Relaxed structures: P42/mnm NiF2(100) on P63/mmc MoTe2(0001)

4 cells of NiF2(100) on 5 of MoTe2(0001), with [001] along [1-100]; the film is strained by +0.4% and −4.0% in the plane and +2.4% along its normal. The learned potential PET-MAD placed the film on the substrate, for up to three pairs of terminations. DFT then relaxed up to 6 Å on each side of the interface, with the rest of the substrate held and the rest of the film rigid, and the same atoms of each slab alone.

The interface (64 F, 20 Mo, 32 Ni and 40 Te atoms), relaxed in r2SCAN+rVV10:
156
Lattice="0 6.1415 0 -8.8645 -3.0708 0 0 0 60.48" pbc="T T F"
Te -7.097 -2.047 7.16
Te -5.324 1.024 7.16
Te -1.778 1.024 7.16
Te -3.551 4.094 7.16
Te -0.005 4.094 7.16
Mo -5.326 -1.023 8.95
Mo -7.099 2.048 8.95
Mo -3.553 2.048 8.95
Mo -0.007 2.048 8.95
Mo -1.78 5.119 8.95
Te -7.098 -2.047 10.743
Te -5.325 1.024 10.743
Te -1.779 1.024 10.743
Te -3.552 4.094 10.743
Te -0.006 4.094 10.743
Te -5.319 -1.024 14.221
Te -7.092 2.047 14.221
Te -3.546 2.047 14.221
Te 0 2.047 14.221
Te -1.773 5.118 14.221
Mo -7.092 -2.047 16.017
Mo -5.319 1.024 16.017
Mo -1.773 1.024 16.017
Mo -3.546 4.094 16.017
Mo 0 4.094 16.017
Te -5.319 -1.024 17.812
Te -7.092 2.047 17.812
Te -3.546 2.047 17.812
Te 0 2.047 17.812
Te -1.773 5.118 17.812
Te -7.092 -2.047 21.341
Te -5.319 1.024 21.341
Te -1.773 1.024 21.341
Te -3.546 4.094 21.341
Te 0 4.094 21.341
Mo -5.319 -1.024 23.136
Mo -7.092 2.047 23.136
Mo -3.546 2.047 23.136
Mo 0 2.047 23.136
Mo -1.773 5.118 23.136
Te -7.092 -2.047 24.932
Te -5.319 1.024 24.932
Te -1.773 1.024 24.932
Te -3.546 4.094 24.932
Te 0 4.094 24.932
Te -5.327 -0.988 28.453
Te -7.1 2.079 28.457
Te -3.555 2.084 28.457
Te -0.006 2.086 28.455
Te -1.781 5.147 28.451
Mo -7.097 -2.014 30.247
Mo -1.779 1.05 30.242
Mo -5.328 1.056 30.253
Mo -3.555 4.138 30.254
Mo -0.012 4.137 30.257
Te -5.338 -0.988 32.048
Te -7.092 2.084 32.05
Te -3.541 2.084 32.028
Te -0.013 2.082 32.026
Te -1.787 5.155 32.059
F -8.524 -2.514 34.908
F -4.1 0.55 34.91
F -8.523 0.556 34.908
F -4.097 3.637 34.907
Ni -7.743 -0.979 35.797
Ni -3.304 -0.978 35.791
Ni -7.735 2.091 35.781
Ni -3.317 2.094 35.784
F -6.721 0.555 36.617
F -2.289 0.562 36.613
F -6.725 3.629 36.619
F -2.29 3.624 36.615
F -4.528 -0.977 37.331
F -4.531 2.094 37.329
F -0.095 2.095 37.335
F -0.099 5.163 37.324
Ni -5.497 0.557 38.17
Ni -1.064 0.557 38.168
Ni -5.497 3.629 38.17
Ni -1.066 3.629 38.17
F -6.443 -0.977 39.045
F -6.443 2.094 39.044
F -2.008 2.092 39.048
F -2.013 5.166 39.042
F -8.659 -2.514 39.679
F -8.661 0.558 39.681
F -4.226 0.558 39.679
F -4.227 3.628 39.679
Ni -7.724 -0.978 40.554
Ni -3.292 -0.978 40.554
Ni -7.724 2.093 40.554
Ni -3.292 2.093 40.554
F -6.835 0.559 41.468
F -2.402 0.559 41.468
F -6.835 3.63 41.468
F -2.402 3.63 41.468
F -4.618 -0.975 42.003
F -4.618 2.096 42.003
F -0.186 2.096 42.003
F -0.186 5.167 42.003
Ni -5.508 0.558 42.916
Ni -1.076 0.558 42.916
Ni -5.508 3.629 42.916
Ni -1.076 3.629 42.916
F -6.399 -0.98 43.83
F -6.399 2.091 43.83
F -1.967 2.091 43.83
F -1.967 5.162 43.83
F -8.615 -2.515 44.367
F -8.615 0.556 44.367
F -4.183 0.556 44.367
F -4.183 3.627 44.367
Ni -7.724 -0.978 45.281
Ni -3.292 -0.978 45.281
Ni -7.724 2.093 45.281
Ni -3.292 2.093 45.281
F -6.835 0.559 46.195
F -2.402 0.559 46.195
F -6.835 3.63 46.195
F -2.402 3.63 46.195
F -4.618 -0.975 46.73
F -4.618 2.096 46.73
F -0.186 2.096 46.73
F -0.186 5.167 46.73
Ni -5.508 0.558 47.644
Ni -1.076 0.558 47.644
Ni -5.508 3.629 47.644
Ni -1.076 3.629 47.644
F -6.425 -0.978 48.52
F -6.425 2.093 48.52
F -1.992 2.093 48.52
F -1.992 5.164 48.52
F -8.648 -2.51 49.119
F -8.648 0.56 49.119
F -4.216 0.56 49.119
F -4.216 3.631 49.119
Ni -7.719 -0.976 49.988
Ni -3.287 -0.976 49.988
Ni -7.719 2.095 49.988
Ni -3.287 2.095 49.988
F -6.765 0.56 50.84
F -2.332 0.56 50.84
F -6.765 3.63 50.84
F -2.332 3.631 50.84
F -4.494 -0.976 51.532
F -4.494 2.094 51.532
F -0.062 2.094 51.532
F -0.062 5.165 51.532
Ni -5.564 0.558 52.363
Ni -1.132 0.558 52.363
Ni -5.564 3.629 52.363
Ni -1.132 3.629 52.363
F -6.197 -0.978 53.313
F -6.197 2.093 53.313
F -1.764 2.093 53.313
F -1.764 5.163 53.313

The strained slab of P42/mnm NiF2(100) alone (64 F and 32 Ni atoms), relaxed in r2SCAN+rVV10:
96
Lattice="0 6.1415 0 -8.8645 -3.0708 0 0 0 32" pbc="T T F"
F -8.48 -2.51 6.791
F -8.481 0.561 6.793
F -4.048 0.562 6.787
F -4.048 3.631 6.788
Ni -7.752 -0.975 7.707
Ni -3.322 -0.974 7.705
Ni -7.751 2.096 7.707
Ni -3.321 2.096 7.706
F -6.734 0.561 8.54
F -2.304 0.56 8.541
F -6.736 3.632 8.543
F -2.305 3.632 8.542
F -4.544 -0.975 9.236
F -4.544 2.097 9.235
F -0.11 2.095 9.237
F -0.112 5.164 9.235
Ni -5.507 0.561 10.081
Ni -1.074 0.559 10.08
Ni -5.507 3.631 10.081
Ni -1.076 3.63 10.081
F -6.447 -0.974 10.955
F -6.448 2.096 10.954
F -2.015 2.093 10.955
F -2.015 5.166 10.955
F -8.665 -2.511 11.579
F -8.667 0.56 11.581
F -4.234 0.56 11.58
F -4.233 3.631 11.58
Ni -7.736 -0.975 12.455
Ni -3.304 -0.975 12.455
Ni -7.736 2.095 12.455
Ni -3.304 2.095 12.455
F -6.847 0.561 13.369
F -2.415 0.561 13.369
F -6.847 3.632 13.369
F -2.415 3.632 13.369
F -4.631 -0.973 13.904
F -4.631 2.098 13.904
F -0.199 2.098 13.904
F -0.199 5.169 13.904
Ni -5.52 0.561 14.817
Ni -1.088 0.561 14.817
Ni -5.52 3.631 14.817
Ni -1.088 3.632 14.817
F -6.411 -0.977 15.732
F -6.411 2.094 15.732
F -1.979 2.094 15.732
F -1.979 5.164 15.732
F -8.627 -2.513 16.268
F -8.627 0.558 16.268
F -4.195 0.558 16.268
F -4.195 3.629 16.268
Ni -7.736 -0.975 17.182
Ni -3.304 -0.975 17.182
Ni -7.736 2.095 17.182
Ni -3.304 2.095 17.182
F -6.847 0.561 18.097
F -2.415 0.561 18.097
F -6.847 3.632 18.097
F -2.415 3.632 18.097
F -4.631 -0.973 18.631
F -4.631 2.098 18.631
F -0.199 2.098 18.631
F -0.199 5.169 18.631
Ni -5.52 0.561 19.545
Ni -1.088 0.561 19.545
Ni -5.52 3.631 19.545
Ni -1.088 3.632 19.545
F -6.437 -0.975 20.421
F -6.437 2.095 20.421
F -2.005 2.095 20.421
F -2.005 5.166 20.421
F -8.661 -2.508 21.02
F -8.661 0.563 21.02
F -4.229 0.563 21.02
F -4.229 3.634 21.02
Ni -7.732 -0.973 21.889
Ni -3.3 -0.973 21.889
Ni -7.732 2.098 21.889
Ni -3.3 2.098 21.889
F -6.777 0.562 22.741
F -2.345 0.562 22.741
F -6.777 3.633 22.741
F -2.345 3.633 22.741
F -4.507 -0.974 23.433
F -4.507 2.097 23.433
F -0.074 2.097 23.433
F -0.074 5.167 23.433
Ni -5.576 0.56 24.264
Ni -1.144 0.56 24.264
Ni -5.576 3.631 24.264
Ni -1.144 3.631 24.264
F -6.209 -0.976 25.214
F -6.209 2.095 25.214
F -1.777 2.095 25.214
F -1.777 5.166 25.214
